Cubic CsTlRuF6 from first principles

This crystal was derived from KTlRuF6 (F-43m; itself a constructed crystal) by replacing K by Cs.

Method
VASP relaxed the cell in r2SCAN, with PBE PAW potentials (F, Ru_pv, Cs_sv, Tl_d), a 520 eV cutoff, Gaussian smearing of 0.1 eV. A copy was also relaxed with PBEsol (VASP) and the machine-learned potential SevenNet-l3i5.

Computing times, on virtual CPUs of a shared Intel Xeon server
Method | k-points | One run
r2SCAN (VASP) | 7×7×7 | not given
r2SCAN (GPAW) | 7×7×7 | 2.3 min on 8 CPUs
PBEsol (VASP) | 7×7×7 | not given
SevenNet-l3i5 | n/a | under 1 s on 1 CPU
One run is the wall time to compute the 9-atom cell from scratch, at fixed geometry with those k-points, plus any analysis of its bands, orbitals and charges, which differs between methods.

r2SCAN often misses the gap of magnetic compounds like this one. The density of states is a broadened average over interpolated bands, and can be 20% or more from the value at the Fermi level itself. The spins were started parallel, and another order may lie lower. A review of the runs doubts the density of states, as the average over energy may be far from the value at the Fermi level itself, and can even change the other way.

Structure
data_CsTlRuF6
_symmetry_space_group_name_H-M 'F-43m'
_symmetry_Int_Tables_number 216
_cell_length_a 8.788
_cell_length_b 8.788
_cell_length_c 8.788
_cell_angle_alpha 90
_cell_angle_beta 90
_cell_angle_gamma 90
loop_
_atom_site_label
_atom_site_fract_x
_atom_site_fract_y
_atom_site_fract_z
F1 0.0301 0.25 0.25
Cs1 0 0 0
Ru1 0.25 0.25 0.25
Tl1 0 0 0.5

Properties
Property | r2SCAN | PBEsol | SevenNet-l3i5
Formation energy (eV/atom) | −2.306 | −2.069 | −2.124
Spin moment per atom (μB) | 0.22 | 0.22 | n/a
Volume per atom (Å³) | 18.85 | 18.57 | 20.11
Density of states at E_F (states/eV per atom) | 0.91 | 0.90 | n/a

It has no band gap in r2SCAN, and the states at the Fermi level are mainly Ru d. The hybrid HSE06 in the program VASP has no result, as it failed a test of convergence. PBEsol+DMFT in the program w2dynamics has no result, as its self-consistent loop didn't settle.

Stability
At 0 K, SevenNet-l3i5 finds it unstable, with imaginary vibration at the zone centre (down to 48i cm⁻¹).